Ca2Co3Au (R-3m)

Ca2Co3Au was built from Ca2Pd3Au (R-3m; itself a constructed crystal) by replacing Pd by Co.

We optimised the atoms and lattice with plane-wave r2SCAN in our DFT code, keeping the symmetry. For comparison we relaxed it with the hybrid HSE06 (our DFT code) and PBEsol (our DFT code).

Computing times, on virtual CPUs of a shared AMD EPYC server
Method | k-points | One run
r2SCAN (our DFT code) | 9×9×9 | 94 s on 1 CPU
PBEsol (our DFT code) | 9×9×9 | 54 s on 1 CPU
v2-sregTM (VASP) | 9×9×9 | not given
r2SCAN+SOC (VASP) | 9×9×9 | not given
r2SCAN+rVV10 (our DFT code) | 9×9×9 | 67 s on 1 CPU
HSE06 (our DFT code) | 7×7×7 | 57 s on 8 CPUs
PBEsol+DMFT (w2dynamics) | 10×10×10 | not given
One run is the wall time to compute the 6-atom cell from scratch, at fixed geometry with those k-points, plus any analysis of its bands, orbitals and charges, which differs between methods. DMFT's k-points and times are for primitive cells, which can have fewer atoms, and one run covers its bands and all the iterations of its loop.

r2SCAN tends to overstate a metal's moments. HSE06 tends to make a metal's bands too wide and its moments too large, so a GGA is often nearer to measurement. The density of states is a broadened average over interpolated bands, and can be 20% or more from the value at the Fermi level itself. Bulk Ca2Co3Au was computed with parallel spins. At its relaxed geometry under PBEsol, one antiparallel start ends about 20 meV per magnetic atom higher, and no other order was tried.

The crystal is trigonal (R-3m). Its primitive cell in POSCAR format:
Ca2Co3Au
1.0
2.5266 1.4587 4.6444
-2.5266 1.4587 4.6444
0 -2.9174 4.6444
Ca Co Au
2 3 1
Direct
0.3806 0.3806 0.3806
0.6194 0.6194 0.6194
0 0 0.5
0.5 0 0
0 0.5 0
0 0 0

Formation energy (eV/atom): r2SCAN gives −0.104, HSE06 gives −0.235, PBEsol gives −0.081
Spin moment per atom (μB): r2SCAN gives 0.66, HSE06 gives 0.73, PBEsol gives 0.60
Volume per atom (Å³): r2SCAN gives 17.12, HSE06 gives 18.52, PBEsol gives 16.17
Bulk modulus (GPa): HSE06 gives 66, PBEsol gives 104
Density of states at E_F (states/eV per atom): r2SCAN gives 0.60, HSE06 gives 0.21, PBEsol gives 0.83
Shear modulus (GPa): HSE06 gives 26, PBEsol gives 47

It has no band gap in r2SCAN, and the states at the Fermi level are mainly Co d. It has none in HSE06 either. Dynamical mean-field theory (PBEsol+DMFT in w2dynamics; U = 7.3 eV and J = 0.88 eV on Co d) describes the paramagnet at 600 K. Such results depend on U and J. The paramagnet is a metal whose quasiparticles are damped, so its mass enhancement is rough. It has a mass enhancement of 3.4 and unscreened d moments of up to 1.0 μB.

At 0 K, r2SCAN finds no imaginary vibration at the zone centre.